Relaxed surfaces of NaSr2Ta3O9 (P-3c1)

Miller indices refer to the conventional cell with roughly a = 5.7 Å, c = 13.8 Å. A slab's termination, or an adsorbate's site, needn't be the most stable one. Unless it was free, the lattice is the bulk crystal's, which may come from another functional.

A (01-11) slab (6 Na, 54 O, 12 Sr and 18 Ta atoms), relaxed in r2SCAN with the first 35 atoms held:
90
Lattice="5.6537 0 0 -2.8269 14.6733 0 0 0 29.0922" pbc="T T F"
Ta 0 10.887 11.925
O 1.508 12.176 12.161
O 0.19 4.894 12.316
Na 2.827 4.894 12.316
O -1.319 12.285 12.47
Ta 2.827 13.573 12.706
O 4.171 0.245 12.934
Sr 0 7.576 13.098
O 2.661 7.638 13.093
O 1.316 0.341 13.206
Ta 2.827 1.634 13.47
O 4.337 2.927 13.734
O 0.166 10.303 13.846
Sr 2.827 10.365 13.842
O 1.482 3.023 14.005
Ta 0 4.368 14.233
O 4.146 5.656 14.469
Na 0 13.047 14.623
O 2.637 13.047 14.623
O 1.319 5.765 14.778
Ta 2.827 7.054 15.014
O -1.344 8.398 15.242
Sr 0 1.056 15.405
O 2.993 1.118 15.401
O 1.511 8.494 15.513
Ta 0 9.787 15.777
O -1.511 11.08 16.041
Sr 2.827 3.846 16.149
O -0.166 3.784 16.154
O 1.344 11.176 16.313
Ta 2.827 12.521 16.541
O -1.319 13.809 16.777
Na 0 6.528 16.931
O 3.016 6.528 16.931
O 1.508 13.919 17.086
O 1.567 13.67 7.462
O 0.673 10.716 7.622
O 3.043 3.449 7.829
Na -0.209 3.115 8.025
Ta 0.359 12.374 8.281
O -1.346 13.342 8.445
Sr 2.882 5.829 8.627
O -0.216 6.141 8.598
Ta 2.684 14.387 8.84
O 1.24 1.382 9.124
Sr 0.029 8.834 9.076
O 3.09 8.441 9.235
O 4.159 1.196 9.329
Ta 2.733 2.606 9.445
O 1.353 4.052 9.889
O -0.184 11.506 10.043
O 4.22 4 10.154
Na 2.946 11.381 10.193
Ta -0.03 5.415 10.354
O 1.429 6.765 10.698
O -2.658 14.175 10.807
Sr -0.073 14.178 10.924
O 4.246 6.712 11.037
Ta 2.829 8.133 11.084
Sr -0.039 2.173 11.437
O 1.336 9.464 11.374
O 2.646 2.11 11.52
O -1.472 9.521 11.668
Ta 2.847 0.526 17.344
O 1.375 1.909 17.577
O -0.129 9.173 17.697
Sr 2.769 9.214 17.832
O 4.185 1.95 17.871
Ta 0.023 3.297 18.163
O 1.419 4.722 18.208
Sr -0.077 11.966 18.314
O 2.988 11.925 18.441
O 4.279 4.658 18.533
Ta 2.828 6.049 18.936
Na 0.129 0.071 19.107
O 1.404 7.401 19.212
O -0.18 14.564 19.203
O -1.415 7.35 19.363
Ta -0.093 8.923 19.64
O 1.323 10.249 19.905
O 0.261 2.968 20.009
O -1.534 10.098 20.051
Sr 2.891 2.625 20.186
Ta 2.695 11.689 20.414
O 2.631 5.163 20.615
Sr 0.095 5.557 20.551
O -1.347 12.758 20.812
Ta 0.373 13.703 20.981
O 3.552 0.692 21.599
O 1.574 12.41 21.794

A (01-11) slab (6 Na, 54 O, 12 Sr and 18 Ta atoms), relaxed in r2SCAN with the first 35 atoms held:
90
Lattice="5.6537 0 0 -2.8269 14.6733 0 0 0 29.1391" pbc="T T F"
Ta 0 9.787 11.944
O -1.511 11.08 12.208
O -0.166 3.784 12.32
Sr 2.827 3.846 12.316
O 1.344 11.176 12.479
Ta 2.827 12.521 12.707
O -1.319 13.809 12.943
Na 0 6.528 13.098
O 3.016 6.528 13.098
O 1.508 13.919 13.252
Ta 2.827 0.534 13.488
O 1.344 1.879 13.716
Sr 2.827 9.209 13.88
O -0.166 9.271 13.875
O 4.143 1.975 13.987
Ta 0 3.268 14.252
O 1.511 4.561 14.516
O 2.993 11.937 14.628
Sr 0 11.999 14.623
O 4.309 4.657 14.787
Ta 2.827 6.001 15.015
O 1.319 7.29 15.251
Na 0 0.008 15.405
O 2.637 0.008 15.405
O 4.146 7.399 15.56
Ta 0 8.688 15.796
O 1.482 10.032 16.024
Sr 2.827 2.69 16.187
O 0.166 2.752 16.183
O -1.316 10.128 16.295
Ta 2.827 11.421 16.559
O 1.316 12.714 16.823
O 2.661 5.417 16.936
Sr 0 5.479 16.931
O -1.482 12.81 17.095
O -1.473 12.735 7.514
Sr 0.159 2.236 7.939
O 2.666 2.358 7.854
O -1.088 9.785 7.928
Ta -0.337 11.408 8.331
O 1.498 12.162 8.441
O 0.246 4.771 8.515
Na 2.71 4.616 8.713
Ta 2.979 13.383 8.877
O 4.395 0.32 9.095
Sr -0.133 7.76 9.109
O 1.428 0.242 9.357
O 2.432 7.704 9.354
Ta 2.914 1.531 9.524
O 4.319 2.932 9.99
Sr 2.75 10.234 10.02
O 0.242 10.377 10.057
O 1.437 2.908 10.231
Ta 0.014 4.387 10.343
O 4.172 5.705 10.576
O 2.645 13.113 10.824
O 1.369 5.673 11.004
Na 0.109 13.162 11.002
Ta 2.789 7.064 11.103
O -1.362 8.423 11.343
Sr 0.033 1.055 11.512
O 3.023 1.07 11.565
O 1.484 8.459 11.778
Ta 0.01 14.149 17.327
O 4.326 0.799 17.482
O 0.199 8.069 17.703
Na 2.758 7.927 17.819
O 1.486 0.849 17.926
Ta -0.048 2.175 18.155
O 4.195 3.602 18.21
Sr -0.033 10.83 18.424
O 1.279 3.617 18.54
O 2.708 10.869 18.503
Ta 2.771 4.925 18.974
O 4.27 6.219 19.157
O 0.338 13.48 19.213
O 1.374 6.236 19.359
Sr 2.896 13.867 19.448
Ta -0.083 7.713 19.611
O -1.572 8.917 19.927
O 5.303 1.735 19.957
O 1.213 9.084 20.154
Na 2.77 1.737 20.292
Ta 2.717 10.319 20.326
Sr -0.132 4.324 20.621
O 3.005 4.124 20.655
O -1.368 11.514 20.766
O 1.602 11.835 20.89
Ta -0.112 12.885 21.039
O -1.024 14.431 21.324

A (01-12) slab (6 Na, 54 O, 12 Sr and 18 Ta atoms), relaxed in r2SCAN with the first 30 atoms held:
90
Lattice="5.6537 0 0 0 16.9478 0 0 0 25.5492" pbc="T T F"
O 1.511 1.316 11.735
O 1.319 4.142 11.699
O 1.482 6.992 11.696
O 1.316 9.79 11.735
O 1.508 12.616 11.699
O 1.344 15.466 11.696
Ta 0 0 11.833
Ta 2.827 2.838 11.823
Ta 0 5.636 11.843
Ta 2.827 8.474 11.833
Ta 0 11.312 11.823
Ta 2.827 14.109 11.843
O 4.337 7.158 11.931
O 4.143 15.632 11.931
O 4.309 1.482 11.97
O 4.146 4.332 11.967
O 4.171 9.956 11.97
O 4.335 12.806 11.967
O 0.166 0.03 13.832
O 2.661 2.8 13.83
Sr 0 2.858 13.809
O 0.19 5.652 13.831
Na 2.827 5.652 13.831
O 2.661 8.503 13.832
O 0.166 11.273 13.83
Sr 2.827 11.332 13.809
Na 0 14.125 13.831
O 2.637 14.125 13.831
Sr 0 8.445 13.853
Sr 2.827 16.919 13.853
O 4.229 1.399 7.768
O 4.221 4.248 7.773
O 4.244 7.062 7.798
O 4.252 9.873 7.768
O 4.259 12.722 7.773
O 4.237 15.536 7.798
Ta 5.637 0.012 7.92
O 1.426 1.397 7.899
Ta 2.843 2.818 7.926
O 1.416 4.235 7.908
Ta 5.634 5.625 7.925
O 1.418 7.053 7.929
Ta 2.844 8.486 7.92
O 1.401 9.87 7.899
Ta 5.637 11.292 7.926
O 1.411 12.709 7.908
Ta 2.846 14.099 7.925
O 1.409 15.527 7.929
Na 0.019 2.823 9.62
Na 2.807 11.297 9.62
Sr 2.813 0.014 9.748
Sr 0.014 8.488 9.748
O 2.972 2.826 9.823
Sr 2.809 5.604 9.77
O 5.521 5.676 9.83
O 2.951 8.461 9.826
O 5.508 11.299 9.823
Sr 0.018 14.078 9.77
O 2.959 14.15 9.83
O 5.529 16.935 9.826
O 4.371 4.112 15.627
O 4.11 12.586 15.627
O 4.141 1.334 15.681
O 4.115 6.94 15.683
O 4.34 9.807 15.681
O 4.366 15.414 15.683
Ta 2.827 2.854 15.848
Ta 0 5.665 15.84
Ta 0 11.327 15.848
Ta 2.827 14.139 15.84
Ta 0.005 0.002 15.895
O 1.29 1.559 15.942
O 1.525 4.362 15.905
Ta 2.822 8.476 15.895
O 1.537 10.033 15.942
O 1.301 12.836 15.905
O 1.278 7.194 15.998
O 1.549 15.668 15.998
Na 2.969 0.074 17.566
Na 5.512 8.548 17.566
Sr 5.558 2.851 17.722
Sr 2.903 5.701 17.688
Sr 2.923 11.325 17.722
Sr 5.578 14.175 17.688
O 5.399 0.007 17.771
O 3.035 2.997 17.764
O 5.422 5.44 17.753
O 3.081 8.48 17.771
O 5.445 11.471 17.764
O 3.058 13.914 17.753

A (01-13) slab (8 Na, 72 O, 16 Sr and 24 Ta atoms), relaxed in r2SCAN with the first 49 atoms held:
120
Lattice="5.6537 0 0 -2.8269 20.1766 0 0 0 29.3092" pbc="T T F"
O -1.344 10.391 12.055
O 0.166 0.425 12.171
Sr 2.827 0.372 12.203
O 1.511 10.6 12.253
Ta 2.827 9.09 12.468
O 4.146 7.598 12.622
O -0.19 17.806 12.735
Na 2.827 17.806 12.735
O 1.319 7.837 12.848
Ta 0 6.345 13.003
O 4.337 4.835 13.217
O 2.993 15.01 13.299
Sr 0 15.063 13.267
O 1.482 5.044 13.415
Ta 2.827 3.565 13.574
O 4.171 2.085 13.734
O -0.166 12.295 13.849
O 1.316 2.294 13.931
Sr 2.827 12.242 13.882
Ta 0 0.784 14.146
O 1.508 19.469 14.301
Na 0 9.5 14.413
O 3.016 9.5 14.413
O -1.319 19.708 14.526
Ta 0 18.215 14.681
Sr 2.827 6.757 14.945
O 1.316 16.706 14.896
O -0.166 6.704 14.978
O -1.482 16.915 15.093
Ta 2.827 15.435 15.253
O 1.482 13.955 15.412
O 2.993 3.989 15.527
Sr 0 3.936 15.56
O -1.316 14.165 15.609
Ta 0 12.655 15.824
O 1.319 11.163 15.979
Na 2.827 1.194 16.092
O 5.464 1.194 16.092
O -1.508 11.402 16.204
Ta 2.827 9.909 16.359
O 1.511 8.4 16.574
Sr 2.827 18.628 16.623
O 0.166 18.575 16.656
O 4.309 8.609 16.771
Ta 0 7.129 16.931
O 1.344 5.649 17.091
Sr 0 15.807 17.238
O 2.661 15.86 17.206
O 4.143 5.859 17.288
O 3.027 2.156 7.836
O 4.302 6.514 7.806
Na -0.234 2.473 8.041
O 3.755 9.444 8.296
O 2.621 19.639 8.365
Sr 0.041 19.915 8.43
Ta 3.157 7.777 8.726
O 1.334 7.018 8.797
O 0.202 17.252 8.84
Sr 2.738 17.073 9.026
Ta -0.176 5.763 9.131
O 1.209 4.122 9.204
O 2.574 14.266 9.416
Ta 2.722 2.923 9.502
O 4.158 4.267 9.512
Na 0.166 14.15 9.656
Sr 2.941 11.305 9.78
O 1.402 1.376 9.881
O 0.261 11.47 9.992
O 4.227 1.47 10.122
Ta 5.617 0.038 10.195
O -1.467 18.77 10.442
O 2.632 8.692 10.517
Sr 0.098 8.753 10.577
Ta -0.01 17.408 10.746
O 1.334 18.921 10.685
O -1.336 15.926 10.91
O 0.182 5.919 11.077
Ta 2.823 14.613 11.248
O 1.489 16.145 11.165
Na 2.775 5.779 11.267
Sr -0.036 3.214 11.533
O -1.506 13.133 11.509
O 2.624 3.191 11.599
Ta 0.022 11.864 11.841
O 1.331 13.383 11.806
Ta 2.82 4.344 17.467
O 1.471 2.882 17.7
O 0.149 13.038 17.792
Na 2.86 13.071 17.911
O 4.312 3.085 17.974
O 1.322 0.055 18.122
Ta 0.008 1.576 18.116
O 2.698 10.241 18.347
Sr -0.006 10.379 18.344
O 4.207 0.232 18.387
Ta 0.007 18.933 18.672
Sr 2.874 7.613 18.801
O -1.397 17.542 18.774
O 0.153 7.461 18.933
O 1.476 17.661 18.935
Na 0.027 4.771 19.145
Ta 2.834 16.044 19.171
O 2.508 4.912 19.439
O -1.395 14.771 19.392
O 1.409 14.808 19.541
Ta 0.027 13.377 19.67
O 0.224 1.715 20.009
O -1.409 12.013 19.955
Sr 2.787 1.912 20.121
O 1.389 12.003 20.091
Ta 2.822 10.666 20.215
Sr 2.907 19.312 20.376
O 4.292 9.254 20.479
O -0.204 19.623 20.452
O 1.474 9.21 20.638
Ta 0.028 7.91 20.782
O 4.18 6.507 21.049
Ta 2.719 5.335 21.256
O 1.199 6.44 21.533
O 2.943 3.675 21.937

A (10-12) slab (6 Na, 54 O, 12 Sr and 18 Ta atoms), relaxed in r2SCAN with the first 36 atoms held:
90
Lattice="5.6537 0 0 0 16.9478 0 0 0 27.2749" pbc="T T F"
O 4.171 8.097 11.461
O 4.309 16.571 11.461
Ta 0 3.768 11.582
Ta 2.827 12.242 11.582
O 1.316 7.931 11.696
O 1.511 16.404 11.696
O 0.166 1.862 12.213
O 2.661 10.336 12.213
Sr 2.827 1.901 12.261
Sr 0 10.375 12.261
O 1.508 4.318 12.771
O 1.319 12.792 12.771
Ta 2.827 8.46 12.905
Ta 0 16.934 12.905
O 4.335 4.129 13.039
O 4.146 12.602 13.039
Sr 0 6.545 13.549
Sr 2.827 15.019 13.549
O 2.993 6.585 13.597
O 5.488 15.059 13.597
O 4.143 0.516 14.114
O 4.337 8.99 14.114
Ta 2.827 4.679 14.227
Ta 0 13.153 14.227
O 1.344 0.35 14.348
O 1.482 8.824 14.348
Na 0 2.809 14.903
O 2.637 2.809 14.903
O 0.19 11.283 14.903
Na 2.827 11.283 14.903
O 1.344 5.268 15.458
O 1.482 13.742 15.458
Ta 2.827 0.939 15.579
Ta 0 9.413 15.579
O 4.143 5.101 15.692
O 4.337 13.575 15.692
O 2.258 3.677 7.624
O 0.568 12.15 7.624
O 4.649 2.309 8.141
O 3.831 10.783 8.141
Sr 0.201 4.651 8.223
Sr 2.626 13.125 8.223
Ta 3.021 2.668 8.936
O 4.372 6.93 8.874
Ta 5.46 11.142 8.936
O 4.109 15.404 8.874
O 1.462 6.705 9.176
O 1.365 15.179 9.176
Sr 0.008 0.35 9.262
Sr 2.818 8.823 9.262
O 2.541 0.86 9.478
O 0.285 9.334 9.478
O 1.238 3.324 10.128
Ta 0.004 7.357 10.128
O 1.589 11.797 10.128
Ta 2.823 15.831 10.128
O 3.957 3.45 10.448
O 4.524 11.924 10.448
Na 2.876 5.647 10.784
Na 5.604 14.121 10.784
O 5.441 5.65 11.077
O 3.04 14.124 11.077
Sr 2.881 7.531 16.032
Sr 5.6 16.005 16.032
O 5.502 7.469 16.092
O 2.979 15.942 16.092
O 4.417 1.471 16.596
O 4.064 9.945 16.596
Ta 5.645 5.568 16.94
Ta 2.836 14.042 16.94
O 1.571 1.353 17.03
O 1.256 9.827 17.03
O 0.103 3.731 17.471
O 2.724 12.205 17.471
Sr 2.85 3.671 17.609
Sr 5.631 12.145 17.609
O 1.506 6.156 18.151
O 1.321 14.629 18.151
Ta 5.538 1.645 18.28
O 4.262 6.182 18.296
Ta 2.942 10.119 18.28
O 4.219 14.656 18.296
Ta 2.817 7.159 19.059
Ta 0.01 15.633 19.059
O 4.138 2.329 19.258
O 4.342 10.803 19.258
O 0.638 0.435 19.642
O 2.189 8.908 19.642
Na 2.808 0.805 20.094
Na 0.019 9.279 20.094

A (01-12) slab (12 Na, 108 O, 24 Sr and 36 Ta atoms), relaxed in r2SCAN:
180
Lattice="11.3075 0 0 0 16.9478 0 0 0 27.4326" pbc="T T F"
O 8.824 2.726 7.758
O 11.003 5.918 7.816
O 8.904 8.248 7.83
O 11.015 11.231 7.795
O 8.885 14.363 7.833
O 10.944 16.757 7.841
Sr 8.629 5.683 7.909
Sr 0.061 8.515 7.862
Sr 0.003 14.134 7.921
Sr 8.511 16.936 7.856
Na 11.155 2.727 8.066
Na 8.686 11.281 8.067
O 1.406 4.179 9.494
O 7.067 4.275 9.465
O 7.123 12.655 9.528
O 7.058 1.415 9.63
O 1.377 1.465 9.599
Ta 8.444 2.821 9.581
Ta 0.087 5.654 9.64
O 7.078 7.012 9.606
Ta 8.466 8.443 9.648
O 7.119 9.914 9.561
Ta 0.075 11.299 9.626
O 1.434 12.712 9.609
Ta 8.445 14.124 9.65
O 1.412 7.093 9.699
O 1.404 9.863 9.692
O 1.436 15.531 9.67
O 7.141 15.597 9.668
Ta 0.057 16.904 9.668
O 9.909 4.239 9.823
Ta 2.944 8.434 9.783
Ta 5.691 11.297 9.835
Ta 2.923 14.092 9.805
Ta 5.587 16.943 9.786
O 4.197 1.392 9.874
O 9.853 1.369 9.943
Ta 2.819 2.843 9.861
O 4.255 4.195 9.864
Ta 5.645 5.608 9.86
O 4.274 7.039 9.857
O 9.925 9.843 9.938
O 4.299 9.86 9.868
O 4.267 12.676 9.855
O 9.912 12.711 9.881
O 4.261 15.513 9.865
O 9.91 7.035 10.05
O 9.933 15.515 10.062
Na 11.244 14.087 11.642
Na 5.743 14.155 11.63
O 5.908 0.035 11.704
O 2.635 2.822 11.73
Sr 5.69 2.801 11.689
Sr 11.221 2.817 11.671
O 8.273 2.887 11.693
O 0.269 5.551 11.733
O 5.866 5.619 11.729
Na 8.678 5.634 11.654
Na 2.738 5.712 11.704
Sr 5.697 8.411 11.731
Sr 11.297 8.441 11.706
O 8.242 8.54 11.73
O 2.577 8.553 11.723
O 0.168 11.299 11.741
Sr 2.771 11.282 11.671
O 5.888 11.292 11.708
Sr 8.589 11.304 11.672
O 2.55 14.129 11.718
O 8.235 14.069 11.742
Sr 2.777 16.868 11.718
Sr 8.526 16.875 11.699
O 0.239 0.108 11.756
O 4.165 1.339 13.526
O 9.805 1.352 13.512
O 4.13 6.971 13.528
O 9.809 6.956 13.531
O 4.315 9.81 13.509
O 4.333 15.438 13.526
O 4.349 4.112 13.628
O 9.997 4.136 13.585
O 9.965 9.824 13.551
O 4.132 12.616 13.566
O 9.791 12.601 13.612
O 9.988 15.456 13.561
Ta 11.298 0 13.737
Ta 8.466 2.842 13.658
Ta 0.01 5.658 13.696
Ta 5.648 5.661 13.746
Ta 2.843 8.475 13.729
Ta 8.473 8.47 13.719
Ta 0 11.303 13.716
Ta 5.654 11.303 13.716
Ta 2.835 14.136 13.714
Ta 8.465 14.131 13.704
Ta 5.66 16.945 13.686
O 1.31 1.522 13.847
O 6.959 1.546 13.804
Ta 2.842 2.817 13.775
O 1.517 10.005 13.821
O 1.503 4.306 13.921
O 7.142 4.32 13.906
O 1.319 7.15 13.871
O 6.975 7.168 13.907
O 7.175 9.99 13.867
O 1.343 12.782 13.882
O 6.992 12.796 13.924
O 7.177 15.635 13.904
O 1.499 15.65 13.902
O 5.441 0.039 15.704
O 11.039 0.107 15.7
O 3.034 2.772 15.74
O 8.672 2.837 15.703
Sr 5.618 2.858 15.743
O 5.4 5.623 15.728
O 11.069 5.55 15.677
Sr 2.782 5.731 15.733
Sr 8.53 5.738 15.715
O 3.072 8.537 15.691
O 8.758 8.477 15.715
O 5.42 11.314 15.725
O 11.139 11.307 15.691
O 3.066 14.066 15.703
O 8.731 14.053 15.71
Sr 0.011 14.165 15.727
Sr 5.61 14.195 15.701
Na 8.569 16.894 15.729
Na 2.63 0.025 15.778
Sr 0.086 2.842 15.761
Na 0.063 8.519 15.791
Na 5.564 8.451 15.802
Sr 2.719 11.302 15.76
Sr 8.536 11.324 15.762
O 1.375 7.091 17.37
O 1.397 15.571 17.382
O 1.455 4.289 17.49
O 1.383 12.763 17.495
Ta 5.663 0.05 17.573
O 1.398 1.419 17.61
O 7.053 1.463 17.569
Ta 8.489 2.815 17.572
O 7.11 4.266 17.559
Ta 5.72 5.663 17.647
O 7.047 7.093 17.568
Ta 8.384 8.514 17.628
O 1.396 9.895 17.552
O 7.041 9.93 17.578
Ta 5.617 11.309 17.598
O 7.008 12.746 17.565
Ta 8.364 14.172 17.649
O 7.033 15.567 17.576
O 9.903 12.743 17.741
O 9.896 15.513 17.734
Ta 11.221 0.004 17.793
O 4.249 4.243 17.802
O 9.93 4.193 17.834
Ta 11.251 5.702 17.765
O 4.167 7.009 17.764
O 9.872 7.075 17.763
Ta 2.863 8.482 17.783
O 9.873 9.894 17.824
Ta 11.233 11.307 17.806
Ta 2.842 14.163 17.784
O 4.23 15.594 17.826
O 9.901 1.479 17.938
Ta 2.863 2.838 17.851
O 4.184 9.951 17.904
O 4.189 12.692 17.872
O 4.24 1.384 17.967
Na 0.152 2.931 19.367
Na 2.622 11.325 19.365
Sr 11.305 8.472 19.512
Sr 2.678 16.923 19.524
Sr 2.796 5.67 19.576
O 0.363 5.849 19.592
O 2.422 8.243 19.6
O 0.293 11.375 19.638
Sr 11.246 14.091 19.571
O 2.403 14.358 19.603
O 0.305 16.688 19.616
O 2.484 2.933 19.674

A (01-11) slab (12 Na, 108 O, 24 Sr and 36 Ta atoms), relaxed in r2SCAN:
180
Lattice="5.6537 0 0 0 29.3466 0 0 0 29.247" pbc="T T F"
O 1.583 13.684 7.45
O 4.443 28.351 7.465
O 3.534 25.405 7.638
O 0.701 10.73 7.655
O 3.072 3.451 7.849
Na 5.469 3.142 8.028
Ta 0.377 12.402 8.276
Ta 3.229 27.063 8.291
O 4.32 13.353 8.431
O 1.526 28.046 8.458
Sr 2.895 5.827 8.626
O 5.458 6.067 8.602
Sr 0.104 20.501 8.687
O 2.656 20.935 8.672
Ta 2.694 14.395 8.841
Ta 5.544 29.059 8.854
O 1.233 1.426 9.124
Sr 0.048 8.84 9.088
Sr 2.915 23.479 9.079
O 3.131 8.36 9.208
O 4.109 16.004 9.226
O 0.232 23.005 9.224
O 4.159 1.163 9.338
O 1.321 15.824 9.361
Ta 2.763 2.588 9.453
Ta 5.57 17.152 9.616
O 4.278 18.774 9.922
O 1.45 4.097 9.956
O 1.437 18.659 10.029
O 5.487 11.563 10.054
O 2.7 26.231 10.056
O 4.305 3.92 10.181
Na 2.965 11.434 10.226
Na 0.156 26.071 10.244
Ta 2.828 20.022 10.333
Ta 5.634 5.397 10.372
O 1.333 6.868 10.708
O 2.991 14.141 10.82
O 4.206 21.473 10.833
O 0.203 28.851 10.829
O 4.16 6.587 11.039
Sr 5.592 14.136 10.976
Sr 2.801 28.826 10.976
Ta 2.849 8.128 11.067
O 1.349 21.269 11.091
Ta 0.039 22.782 11.087
O 1.482 9.59 11.315
O 4.312 24.236 11.325
Sr 2.778 16.866 11.432
Sr 0.001 2.148 11.458
O 2.65 2.067 11.517
O 4.322 9.416 11.575
O 5.538 16.942 11.583
O 1.499 24.087 11.561
Ta 0.036 10.884 11.904
Ta 2.882 25.547 11.91
Na 2.83 4.763 12.195
Na 5.647 19.496 12.196
O 1.425 12.254 12.259
O 3.027 19.47 12.335
O 4.273 26.915 12.264
O 0.273 4.916 12.357
O 4.253 12.17 12.464
O 1.444 26.826 12.46
Ta 2.829 13.582 12.731
Ta 0.029 28.238 12.742
O 4.295 0.331 13.022
Sr 0.009 7.532 13.05
O 1.434 15.006 12.994
Sr 2.848 22.193 13.034
O 2.64 7.701 13.088
O 4.247 14.95 13.206
O 5.476 22.454 13.16
O 1.466 0.231 13.253
Ta 2.858 1.655 13.469
Ta 0.016 16.342 13.5
O 4.278 3.037 13.655
O 0.191 10.234 13.79
Sr 2.847 10.316 13.831
O 1.468 17.67 13.784
O 3.035 24.865 13.804
Sr 0.042 25.006 13.841
O 1.422 2.95 13.966
O 4.254 17.636 14.052
Ta 0.02 4.361 14.229
Ta 2.839 19.032 14.234
O 1.399 20.413 14.449
O 4.234 5.715 14.495
O 2.679 13.047 14.623
Na 5.648 13.047 14.623
Na 2.835 27.721 14.623
O 5.522 27.721 14.623
O 1.399 5.681 14.798
O 4.234 20.38 14.752
Ta 2.839 7.063 15.013
Ta 0.02 21.734 15.018
O 4.254 8.459 15.194
O 1.422 23.145 15.281
Sr 0.042 1.089 15.406
O 3.035 1.229 15.443
Sr 2.847 15.779 15.416
O 1.468 8.425 15.463
O 0.191 15.861 15.457
O 4.278 23.058 15.592
Ta 0.016 9.753 15.747
Ta 2.858 24.439 15.777
O 4.247 11.144 16.041
O 1.466 25.864 15.994
O 5.476 3.641 16.087
Sr 2.848 3.901 16.212
O 2.64 18.394 16.159
Sr 0.009 18.563 16.197
O 4.295 25.764 16.225
O 1.434 11.088 16.253
Ta 2.829 12.512 16.516
Ta 0.029 27.203 16.505
O 4.253 13.924 16.783
O 1.444 28.615 16.787
O 3.027 6.625 16.912
O 0.273 21.179 16.89
O 1.425 13.84 16.988
O 4.273 28.526 16.983
Na 5.647 6.599 17.051
Na 2.83 21.332 17.052
Ta 2.882 0.547 17.337
Ta 0.036 15.211 17.343
O 1.499 2.008 17.686
O 5.538 9.152 17.664
O 4.322 16.679 17.672
O 2.65 24.027 17.73
Sr 2.778 9.228 17.814
Sr 0.001 23.947 17.789
O 4.312 1.859 17.922
O 1.482 16.505 17.932
Ta 0.039 3.313 18.16
O 1.349 4.825 18.156
Ta 2.849 17.966 18.18
O 4.16 19.507 18.208
Sr 5.592 11.959 18.271
Sr 2.801 26.616 18.271
O 4.206 4.621 18.414
O 2.991 11.953 18.427
O 0.203 26.59 18.418
O 1.333 19.226 18.539
Ta 2.828 6.072 18.914
Ta 5.634 20.698 18.875
Na 0.156 0.024 19.003
Na 2.965 14.661 19.021
O 4.305 22.174 19.066
O 1.437 7.435 19.218
O 5.487 14.532 19.193
O 2.7 29.21 19.191
O 4.278 7.32 19.325
O 1.45 21.998 19.291
Ta 5.57 8.942 19.631
Ta 2.763 23.507 19.794
O 1.321 10.271 19.886
O 4.159 24.931 19.909
O 0.232 3.089 20.023
O 4.109 10.091 20.021
O 3.131 17.734 20.039
O 1.233 24.669 20.123
Sr 2.915 2.616 20.168
Sr 0.048 17.255 20.159
Ta 2.694 11.699 20.406
Ta 5.544 26.382 20.393
O 2.656 5.159 20.575
Sr 0.104 5.594 20.56
O 5.458 20.027 20.645
Sr 2.895 20.268 20.621
O 4.32 12.742 20.816
O 1.526 27.395 20.789
Ta 0.377 13.693 20.971
Ta 3.229 28.378 20.956
Na 5.469 22.952 21.219
O 3.072 22.643 21.398
O 3.534 0.69 21.609
O 0.701 15.364 21.592
O 1.583 12.411 21.797
O 4.443 27.09 21.782
